Relaxed crystal structures

Zn2AlO2N (Cmc21), relaxed in HSEsol:
{"group": "Cmc2_1", "cell": {"a": 9.41, "b": 5.497, "c": 5.128}, "sites": [["Zn", "8b", 0.1598, 0.1747, 0], ["Al", "4a", 0, 0.3403, 0.4971], ["O", "8b", 0.1555, 0.1757, 0.6049], ["N", "4a", 0, 0.3538, 0.1399]]}
